Relaxed surfaces of Ca5Si2N6 (C2/c)

Miller indices refer to the conventional cell with roughly a = 9.8 Å, b = 6.0 Å, c = 12.7 Å, beta = 100.2°. A slab's termination, or an adsorbate's site, needn't be the most stable one. Unless it was free, the lattice is the bulk crystal's, which may come from another functional.

A (11-1) slab (30 Ca, 36 N and 12 Si atoms), relaxed in r2SCAN:
78
Lattice="5.7475 0 0 0.667 13.104 0 0 0 29.9259" pbc="T T F"
Ca 2.931 3.505 7.481
N 1.058 2.255 7.929
Ca 5.119 0.507 8.554
N 3.83 5.229 8.719
Ca 2.055 6.928 8.913
N 5.336 7.878 9.136
Si 1.955 1.504 9.192
N 3.559 2.128 9.283
N 2.409 12.874 9.341
Ca 5.477 3.457 9.361
Ca 0.717 10.017 9.435
Si 4.88 6.25 9.65
N 2.678 9.137 9.965
N 0.588 5.483 10.258
Si 4.199 8.438 10.414
Ca 2.533 4.199 10.685
Ca 3.692 11.284 10.66
N 5.754 12.475 10.709
N 1.053 1.853 10.794
Si 0.918 0.067 10.894
N 3.824 6.816 11.063
N 5.16 9.451 11.423
Ca 3.843 1.221 11.649
Ca 1.397 7.808 11.691
N 2.466 12.625 12.28
Ca 5.199 5.241 12.385
Ca 0.647 10.999 12.591
N 3.445 3.552 12.73
Ca 1.333 1.853 13.363
Ca 4.401 8.458 13.476
N 0.598 6.772 13.694
N 1.981 9.314 13.865
Si 4.347 3.044 14.124
Ca 2.135 4.921 14.234
N 4.329 1.269 14.257
N 5.898 3.751 14.253
Ca 3.392 11.977 14.315
Si 1.619 7.757 14.654
N 5.336 10.756 14.76
N 3.089 6.991 15.166
Si 1.058 9.99 15.272
Ca 5.033 5.77 15.611
N 1.86 0.892 15.673
N 3.429 3.374 15.669
Ca 6.29 12.826 15.692
Si 3.411 1.599 15.802
N 0.697 8.432 16.061
N 2.079 10.975 16.232
Ca 4.024 9.289 16.45
Ca 0.677 2.789 16.563
N 4.313 1.09 17.196
Ca 2.03 6.748 17.335
Ca 3.226 12.506 17.541
N 5.959 5.122 17.646
Ca 1.28 9.939 18.235
Ca 3.915 3.421 18.277
N 3.265 8.295 18.503
N 4.601 10.931 18.863
Si 1.092 4.575 19.032
N 0.957 2.789 19.131
Ca 5.225 0.444 19.241
N 2.671 5.272 19.217
Ca 4.733 6.463 19.266
Si 4.225 9.309 19.512
N 2.089 12.264 19.668
N 5.747 8.61 19.96
Si 3.544 11.496 20.276
Ca 1.96 7.73 20.491
Ca 2.281 1.186 20.565
N 4.199 2.514 20.643
N 0.269 4.873 20.585
Si 5.803 3.139 20.734
N 3.089 9.869 20.79
Ca 0.622 10.818 21.013
N 4.594 12.518 21.207
Ca 2.639 4.136 21.372
N 0.953 2.387 21.997
Ca 4.827 1.138 22.445

A (11-2) slab (30 Ca, 36 N and 12 Si atoms), relaxed in r2SCAN:
78
Lattice="5.7475 0 0 -2.4946 15.4473 0 0 0 26.7926" pbc="T T F"
Ca 3.228 13.066 7.747
Ca -0.168 5.433 7.947
N 0.365 3.047 8.07
N 2.137 10.958 8.147
N 5.246 0.212 8.183
Ca -1.096 9.844 8.159
Si 0.649 1.433 8.401
N -0.49 12.505 8.51
Ca 3.841 2.617 8.592
N 0.651 8.258 8.576
Ca 0.6 14.693 8.636
N 3.527 4.946 8.888
Si 1.686 9.53 9.103
Si 0.997 11.883 9.179
N 1.916 1.096 9.526
Ca 2.21 6.749 9.673
N 3.144 9.004 9.927
N 1.967 13.161 9.852
Ca 1.459 3.629 10.155
N 0.197 5.592 10.279
N 0.589 10.537 10.263
Si 4.365 4.916 10.401
Ca -1.794 11.578 10.52
Ca -2.404 14.904 10.478
Ca -0.637 7.909 10.685
N 4.284 3.26 11.088
N 3.406 5.71 11.709
Ca 2.779 1.087 11.822
Ca 2.015 9.467 12.004
Ca 1.24 12.894 12.117
N -1.121 13.87 12.253
Si 3.42 4.082 12.443
N 4.714 0.047 12.583
N 1.869 3.372 12.572
Ca 0.743 5.515 12.721
N 3.172 11.376 12.771
N 0.267 7.999 12.88
Ca -0.114 2.303 12.952
Si -1.559 12.593 13.422
Si -2.087 14.928 13.37
Ca -1.037 9.771 13.841
N 4.33 4.075 13.913
N 1.424 0.698 14.022
Ca 3.853 6.559 14.071
N 2.728 8.701 14.221
N -0.118 12.027 14.21
Si 1.177 7.992 14.35
N 3.223 13.651 14.54
Ca 0.862 14.627 14.676
Ca 2.581 2.606 14.788
Ca 1.817 10.987 14.971
N 1.19 6.364 15.083
N 0.313 8.813 15.705
Ca -0.514 4.165 16.107
Ca 0.643 0.496 16.273
Ca -1.241 12.617 16.314
Si 0.231 7.158 16.392
N 4.007 1.537 16.529
N 4.4 6.481 16.514
Ca 3.137 8.445 16.638
N 1.452 3.07 16.866
N 0.135 14.36 16.94
Ca 2.386 5.325 17.119
N 2.68 10.977 17.267
Si 3.6 0.19 17.613
Si 2.911 2.544 17.69
N 1.07 7.127 17.904
N 3.946 3.816 18.217
Ca 0.755 9.457 18.201
Ca 1.502 12.828 18.157
N 2.591 15.016 18.283
Si 3.947 10.641 18.392
N 2.46 1.116 18.645
Ca -0.056 2.229 18.634
N -0.65 11.862 18.609
N 4.231 9.027 18.723
Ca -0.983 6.641 18.846
Ca -1.126 14.455 19.046
